Relaxed crystal structures

Cs2NaCeCl6 (Fm-3m), relaxed in r2SCAN:
{"group": "Fm-3m", "cell": {"a": 10.958}, "sites": [["Cs", "8c", 0.25, 0.25, 0.25], ["Na", "4a", 0, 0, 0], ["Ce", "4b", 0.5, 0.5, 0.5], ["Cl", "24e", 0.2499, 0, 0]]}

Cs2NaCeBr6 (Fm-3m), relaxed in r2SCAN:
{"group": "Fm-3m", "cell": {"a": 11.543}, "sites": [["Cs", "8c", 0.25, 0.25, 0.25], ["Na", "4a", 0, 0, 0], ["Ce", "4b", 0.5, 0.5, 0.5], ["Br", "24e", 0.2497, 0, 0]]}

Cs2LiCeBr6 (Fm-3m), relaxed in r2SCAN:
{"group": "Fm-3m", "cell": {"a": 11.27}, "sites": [["Cs", "8c", 0.25, 0.25, 0.25], ["Li", "4a", 0, 0, 0], ["Ce", "4b", 0.5, 0.5, 0.5], ["Br", "24e", 0.2434, 0, 0]]}

Cs2KCeCl6 (Fm-3m), relaxed in r2SCAN:
{"group": "Fm-3m", "cell": {"a": 11.42}, "sites": [["Cs", "8c", 0.25, 0.25, 0.25], ["K", "4a", 0, 0, 0], ["Ce", "4b", 0.5, 0.5, 0.5], ["Cl", "24e", 0.2601, 0, 0]]}

Cs2CeBr6 (Fm-3m), relaxed in r2SCAN:
{"group": "Fm-3m", "cell": {"a": 11.197}, "sites": [["Cs", "8c", 0.25, 0.25, 0.25], ["Ce", "4b", 0.5, 0.5, 0.5], ["Br", "24e", 0.2515, 0, 0]]}

Cs2CeInCl6 (Fm-3m), relaxed in r2SCAN:
{"group": "Fm-3m", "cell": {"a": 11.527}, "sites": [["Cs", "8c", 0.25, 0.25, 0.25], ["In", "4a", 0, 0, 0], ["Ce", "4b", 0.5, 0.5, 0.5], ["Cl", "24e", 0.2621, 0, 0]]}

Cs2AgCeBr6 (Fm-3m), relaxed in r2SCAN:
{"group": "Fm-3m", "cell": {"a": 11.462}, "sites": [["Cs", "8c", 0.25, 0.25, 0.25], ["Ag", "4a", 0, 0, 0], ["Ce", "4b", 0.5, 0.5, 0.5], ["Br", "24e", 0.2478, 0, 0]]}

K2AgCeBr6 (Fm-3m), relaxed in r2SCAN:
{"group": "Fm-3m", "cell": {"a": 11.376}, "sites": [["K", "8c", 0.25, 0.25, 0.25], ["Ag", "4a", 0, 0, 0], ["Ce", "4b", 0.5, 0.5, 0.5], ["Br", "24e", 0.247, 0, 0]]}

Cs2SrCeCl6 (R-3m), relaxed in r2SCAN:
{"group": "R-3m", "cell": {"a": 8.05, "c": 19.749}, "sites": [["Cs", "6c", 0, 0, 0.2562], ["Sr", "3a", 0, 0, 0], ["Ce", "3b", 0, 0, 0.5], ["Cl", "18h", 0.1653, 0.8347, 0.5851]]}
